Relaxed structures: Fm-3m TbAs(100) on P6422 TaSi2(0001)

8 cells of TbAs(100) on 7 of TaSi2(0001), with [01-1] along [1-100]; the film is strained by +1.3% and +0.2% in the plane and +0.0% along its normal. The learned potential PET-MAD placed the film on the substrate, for up to three pairs of terminations. DFT then relaxed up to 6 Å on each side of the interface, with the rest of the substrate held and the rest of the film rigid, and the same atoms of each slab alone.

The interface (32 As, 84 Si, 42 Ta and 32 Tb atoms), relaxed in r2SCAN+rVV10:
190
Lattice="0 8.2571 0 -16.6852 -4.1285 0 0 0 35.84" pbc="T T F"
Si -13.146 -0.725 6.805
Si -8.379 -0.725 6.805
Si -3.612 -0.725 6.805
Si -15.462 0.728 6.805
Si -10.694 0.728 6.805
Si -5.927 0.728 6.805
Si -1.16 0.728 6.805
Si -15.53 3.403 6.805
Si -10.762 3.403 6.805
Si -5.995 3.403 6.805
Si -1.228 3.403 6.805
Si -13.078 4.857 6.805
Si -8.311 4.857 6.805
Si -3.544 4.857 6.805
Ta -15.492 -2.064 6.913
Ta -10.725 -2.064 6.913
Ta -13.109 2.064 6.913
Ta -8.341 2.064 6.913
Ta -3.574 2.064 6.913
Ta -5.958 6.193 6.913
Ta -1.191 6.193 6.913
Si -11.919 -2.821 9.009
Si -14.298 -1.311 9.009
Si -9.531 -1.311 9.009
Ta -11.919 0 9.006
Ta -7.152 0 9.006
Ta -2.385 0 9.006
Si -14.303 1.307 9.009
Si -9.536 1.307 9.009
Si -4.768 1.307 9.009
Si -0.001 1.307 9.009
Si -16.682 2.818 9.009
Si -11.915 2.818 9.009
Si -7.148 2.818 9.009
Si -2.38 2.818 9.009
Ta -14.303 4.128 9.006
Ta -9.536 4.128 9.006
Ta -4.768 4.128 9.006
Ta -0.001 4.128 9.006
Si -7.152 5.436 9.009
Si -2.385 5.436 9.009
Si -4.764 6.946 9.009
Si -15.546 -3.463 11.176
Ta -13.11 -2.064 11.172
Ta -8.343 -2.064 11.172
Si -15.443 -0.662 11.174
Si -10.675 -0.662 11.174
Si -5.908 -0.662 11.174
Si -13.162 0.665 11.176
Si -8.395 0.665 11.176
Si -3.627 0.665 11.176
Ta -15.494 2.064 11.172
Ta -10.726 2.064 11.172
Ta -5.959 2.064 11.172
Ta -1.192 2.064 11.172
Si -13.059 3.466 11.174
Si -8.292 3.466 11.174
Si -3.525 3.466 11.174
Si -10.778 4.794 11.176
Si -6.011 4.794 11.176
Si -1.244 4.794 11.176
Ta -3.576 6.193 11.172
Si -1.141 7.595 11.174
Si -15.414 0.653 13.345
Si -10.806 3.478 13.345
Si -6.035 3.468 13.342
Si -1.266 3.47 13.348
Si -8.269 4.788 13.348
Si -3.5 4.791 13.342
Ta -15.491 -2.061 13.366
Ta -10.729 -2.065 13.365
Si -13.177 -0.655 13.377
Si -8.413 -0.651 13.374
Si -3.633 -0.648 13.37
Si -10.668 0.646 13.356
Si -5.902 0.649 13.37
Si -1.121 0.652 13.374
Ta -13.11 2.065 13.378
Ta -8.356 2.064 13.368
Ta -3.589 2.066 13.366
Si -15.551 3.484 13.356
Si -13.042 4.785 13.377
Ta -5.946 6.193 13.366
Ta -1.179 6.195 13.368
Ta -16.676 -0.018 15.464
Ta -11.912 -0.009 15.54
Si -2.377 2.84 15.547
Ta -14.307 4.139 15.541
Ta -9.544 4.148 15.464
Ta -4.767 4.13 15.451
Si -7.157 5.418 15.547
Si -16.678 -2.818 15.575
Si -11.934 -2.811 15.627
Si -14.285 -1.316 15.627
Si -9.542 -1.31 15.575
Ta -7.152 -0.013 15.562
Ta -2.382 0.014 15.562
Si -14.339 1.306 15.575
Si -9.578 1.325 15.575
Si -4.792 1.31 15.587
Si -16.642 2.805 15.576
Si -11.88 2.824 15.575
Si -7.132 2.832 15.554
Si -2.402 5.426 15.553
Si -4.743 6.949 15.586
Si -13.148 0.657 17.702
Si -8.402 0.801 17.703
Ta -1.239 2.073 17.683
Si -13.068 3.475 17.702
Si -8.375 3.479 17.696
Si -3.626 3.454 17.743
Si -5.907 4.806 17.743
Si -1.16 4.782 17.698
Ta -8.295 6.187 17.681
Si -1.133 7.457 17.706
Si -15.53 -3.371 17.801
Si -10.688 -0.753 17.802
Si -5.896 -0.832 17.787
Si -15.593 -0.685 17.801
Si -3.638 0.835 17.782
Ta -15.483 2.039 17.847
Ta -10.735 2.092 17.848
Ta -6.003 2.081 17.777
Si -10.626 4.817 17.801
Ta -3.532 6.178 17.773
Ta -13.109 -2.062 17.918
As -2.47 2.058 20.227
As -7.053 6.207 20.225
Tb -4.761 0.003 20.344
As -6.812 2.071 20.326
As -2.709 6.193 20.321
As -14.953 -2.054 20.365
As -11.25 -2.067 20.366
Tb -9.09 -0.018 20.36
Tb -0.429 0.026 20.358
Tb -4.762 4.132 20.43
Tb -0.459 4.11 20.445
Tb -9.061 4.153 20.445
As -15.181 2.068 20.46
As -11.023 2.068 20.463
Tb -13.117 0.073 20.555
Tb -13.084 4.063 20.555
Tb -6.843 2.058 23.242
Tb -2.647 2.051 23.233
Tb -6.871 6.214 23.234
Tb -2.675 6.207 23.241
Tb -15.167 -2.069 23.302
Tb -11.036 -2.052 23.304
As -8.939 0.002 23.283
As -4.759 0.004 23.264
As -0.579 0.006 23.282
Tb -15.201 2.074 23.326
Tb -11.002 2.062 23.327
As -8.941 4.141 23.302
As -4.759 4.133 23.282
As -0.578 4.124 23.302
As -13.098 0.021 23.368
As -13.106 4.116 23.367
As -15.189 -2.061 26.17
As -11.017 -2.061 26.17
Tb -13.1 0.004 26.199
Tb -8.929 0.004 26.199
Tb -4.757 0.004 26.199
Tb -0.586 0.004 26.199
As -15.189 2.068 26.17
As -11.017 2.068 26.17
As -6.846 2.068 26.17
As -2.675 2.068 26.17
Tb -13.1 4.133 26.199
Tb -8.929 4.133 26.199
Tb -4.757 4.133 26.199
Tb -0.586 4.133 26.199
As -6.846 6.197 26.17
As -2.675 6.197 26.17
Tb -15.189 -2.057 28.985
Tb -11.017 -2.057 28.985
Tb -15.189 2.071 28.985
Tb -11.017 2.071 28.985
Tb -6.846 2.071 28.985
Tb -2.675 2.071 28.985
Tb -6.846 6.2 28.985
Tb -2.675 6.2 28.985
As -13.101 0.005 29.124
As -8.93 0.005 29.124
As -4.758 0.005 29.124
As -0.587 0.005 29.124
As -13.101 4.134 29.124
As -8.93 4.134 29.124
As -4.758 4.134 29.124
As -0.587 4.134 29.124

The strained slab of Fm-3m TbAs(100) alone (32 As and 32 Tb atoms), relaxed in r2SCAN+rVV10:
64
Lattice="0 8.2571 0 -16.6852 -4.1285 0 0 0 22.4" pbc="T T F"
As -15.18 -2.06 6.813
As -11.009 -2.061 6.814
As -15.18 2.068 6.813
As -11.009 2.068 6.814
As -6.837 2.068 6.813
As -2.666 2.069 6.813
As -6.837 6.197 6.813
As -2.666 6.198 6.813
Tb -13.097 0.005 6.957
Tb -8.925 0.005 6.956
Tb -4.754 0.006 6.957
Tb -0.582 0.006 6.957
Tb -13.097 4.134 6.957
Tb -8.925 4.134 6.957
Tb -4.754 4.134 6.956
Tb -0.583 4.135 6.957
Tb -15.178 -2.061 9.736
Tb -11.008 -2.062 9.736
Tb -15.181 2.068 9.736
Tb -11.009 2.066 9.736
Tb -6.837 2.068 9.736
Tb -2.666 2.067 9.736
Tb -6.837 6.196 9.736
Tb -2.666 6.195 9.736
As -13.096 0.002 9.776
As -8.925 0.002 9.775
As -4.753 0.003 9.775
As -0.582 0.003 9.776
As -13.096 4.131 9.775
As -8.925 4.131 9.776
As -4.753 4.131 9.775
As -0.583 4.131 9.775
As -15.18 -2.064 12.634
As -11.009 -2.064 12.634
As -15.18 2.064 12.634
As -11.009 2.064 12.634
As -6.838 2.064 12.634
As -2.667 2.064 12.634
As -6.838 6.193 12.634
As -2.667 6.193 12.634
Tb -13.092 0.001 12.663
Tb -8.921 0.001 12.663
Tb -4.749 0.001 12.663
Tb -0.578 0.001 12.663
Tb -13.092 4.129 12.663
Tb -8.921 4.129 12.663
Tb -4.749 4.129 12.663
Tb -0.578 4.129 12.663
Tb -15.181 -2.061 15.449
Tb -11.009 -2.061 15.449
Tb -15.181 2.067 15.449
Tb -11.009 2.067 15.449
Tb -6.838 2.067 15.449
Tb -2.667 2.067 15.449
Tb -6.838 6.196 15.449
Tb -2.667 6.196 15.449
As -13.093 0.002 15.587
As -8.921 0.002 15.587
As -4.75 0.002 15.587
As -0.579 0.002 15.587
As -13.093 4.13 15.587
As -8.921 4.13 15.587
As -4.75 4.13 15.587
As -0.579 4.13 15.587
